Relaxed surfaces of TbRe4Ge2 (Cmmm)

Miller indices refer to the conventional cell with roughly a = 4.2 Å, b = 14.4 Å, c = 4.1 Å. A slab's termination, or an adsorbate's site, needn't be the most stable one. Unless it was free, the lattice is the bulk crystal's, which may come from another functional.

A (010) slab (8 Ge, 16 Re and 4 Tb atoms), relaxed in r2SCAN:
28
Lattice="4.1425 0 0 0 8.1595 0 0 0 29.7173" pbc="T T F"
Tb 0 0 8.275
Ge 2.071 2.116 8.863
Ge 2.071 6.043 8.863
Re 0 2.069 10.43
Re 0 6.09 10.43
Re 2.071 0 10.516
Re 2.071 4.08 10.576
Re 0 0 11.994
Re 0 4.08 12.044
Re 2.071 2.037 12.111
Re 2.071 6.122 12.111
Ge 0 2.024 13.624
Ge 0 6.135 13.624
Tb 2.071 0 14.841
Tb 2.071 4.08 14.876
Ge 0 2.056 16.093
Ge 0 6.104 16.093
Re 2.071 2.043 17.606
Re 2.071 6.117 17.606
Re 0 0 17.674
Re 0 4.08 17.724
Re 2.071 0 19.141
Re 2.071 4.08 19.201
Re 0 2.011 19.288
Re 0 6.149 19.288
Ge 2.071 1.963 20.854
Ge 2.071 6.196 20.854
Tb 0 4.08 21.442

A (010) slab (4 Ge, 8 Re and 2 Tb atoms), relaxed in r2SCAN with the first 5 atoms held:
14
Lattice="4.0797 0 0 0 4.1425 0 0 0 28.4821" pbc="T T F"
Re 0 0 12.018
Re 2.04 2.071 12.106
Ge 2.04 0 13.623
Tb 0 2.071 14.859
Ge 2.04 0 16.094
Tb 0 0 8.226
Ge 2.04 2.071 8.776
Re 2.04 0 10.456
Re 0 2.071 10.536
Re 2.04 2.071 17.645
Re 0 0 17.716
Re 0 2.071 19.192
Re 2.04 0 19.263
Ge 2.04 2.071 20.713
